Relaxed surfaces of BaGaN (P4/nmm)

Miller indices refer to the conventional cell with roughly a = 3.9 Å, c = 8.2 Å. A slab's termination, or an adsorbate's site, needn't be the most stable one. Unless it was free, the lattice is the bulk crystal's, which may come from another functional.

A (110) slab (10 Ba, 10 Ga and 10 N atoms), relaxed in r2SCAN:
30
Lattice="5.7087 0 0 0 8.1166 0 0 0 27.2174" pbc="T T F"
Ba 2.854 2.77 7.86
Ba 0 5.347 7.86
Ga 0 0.706 8.06
N 0 2.532 8.081
N 2.854 5.585 8.081
Ga 2.854 7.411 8.06
Ga 2.854 0.649 10.699
N 2.854 2.486 10.676
N 0 5.631 10.676
Ga 0 7.467 10.699
Ba 0 2.797 10.789
Ba 2.854 5.319 10.789
Ga 0 0.642 13.609
N 0 2.479 13.609
Ba 2.854 2.716 13.609
Ba 0 5.401 13.609
N 2.854 5.638 13.609
Ga 2.854 7.474 13.609
Ba 0 2.797 16.428
Ba 2.854 5.319 16.428
Ga 2.854 0.649 16.519
N 2.854 2.486 16.541
N 0 5.631 16.541
Ga 0 7.467 16.519
N 0 2.532 19.137
N 2.854 5.585 19.137
Ga 0 0.706 19.157
Ga 2.854 7.411 19.157
Ba 2.854 2.77 19.357
Ba 0 5.347 19.357

A (001) slab (4 Ba, 4 Ga and 4 N atoms), relaxed in r2SCAN with the first 4 atoms held:
12
Lattice="4.0367 0 0 0 4.0367 0 0 0 29.4235" pbc="T T F"
N 3.027 3.027 13.134
Ba 1.009 1.009 13.407
Ba 3.027 3.027 16.017
N 1.009 1.009 16.289
Ba 3.027 3.027 7.9
N 1.009 1.009 8.221
Ga 1.009 1.009 10.044
Ga 3.027 3.027 11.297
Ga 1.009 1.009 18.126
Ga 3.027 3.027 19.38
N 3.027 3.027 21.203
Ba 1.009 1.009 21.524

A (111) slab (10 Ba, 10 Ga and 10 N atoms), relaxed in r2SCAN:
30
Lattice="5.7087 0 0 2.8544 8.6039 0 0 0 28.8349" pbc="T T F"
Ga 2.854 8.583 8.018
Ba 2.854 1.96 8.571
N 5.709 1.677 8.696
Ba 5.709 4.443 9.138
N 2.854 4.571 9.388
Ga 2.854 6.382 9.723
Ga 5.709 7.633 10.698
N 2.854 0.804 11.18
Ba 5.709 1.039 11.34
Ba 2.854 3.609 11.993
N 5.709 3.868 11.971
Ga 5.709 5.63 12.471
Ga 2.854 6.763 13.523
N 2.854 8.532 14.027
Ba 2.854 0.14 14.064
Ba 5.709 2.782 14.771
N 2.854 2.994 14.808
Ga 2.854 4.764 15.312
Ga 5.709 5.896 16.364
Ba 2.854 7.917 16.842
N 5.709 7.658 16.864
Ba 2.854 1.884 17.495
N 5.709 2.118 17.655
Ga 5.709 3.893 18.137
Ga 2.854 5.145 19.112
N 2.854 6.955 19.447
Ba 5.709 7.084 19.697
N 2.854 1.246 20.139
Ba 5.709 0.962 20.264
Ga 2.854 2.944 20.817
